Relaxed crystal structures

Ti2GaGe3 (C222), relaxed in r2SCAN:
{"group": "C222", "cell": {"a": 8.61, "b": 8.806, "c": 5.036}, "sites": [["Ti", "2a", 0, 0, 0], ["Ti", "2c", 0.5, 0, 0.5], ["Ti", "4k", 0.25, 0.25, 0.744], ["Ga", "4e", 0.3325, 0, 0], ["Ge", "4f", 0.1743, 0, 0.5], ["Ge", "8l", 0.0807, 0.2505, 0.2449]]}

Ti3V2Ge3 (P63/mcm), relaxed in PBEsol:
{"group": "P6_3/mcm", "cell": {"a": 7.379, "c": 4.99}, "sites": [["Ti", "6g", 0.2481, 0, 0.25], ["V", "4d", "1/3", "2/3", 0], ["Ge", "6g", 0.6054, 0, 0.25]]}

Ti6Ge2C (P-3m1), relaxed in r2SCAN:
{"group": "P-3m1", "cell": {"a": 3.019, "c": 17.573}, "sites": [["C", "1a", 0, 0, 0], ["Ti", "2d", "1/3", "2/3", 0.0665], ["Ge", "2d", "1/3", "2/3", 0.8135], ["Ti", "2d", "1/3", "2/3", 0.3072], ["Ti", "2d", "1/3", "2/3", 0.5658]]}
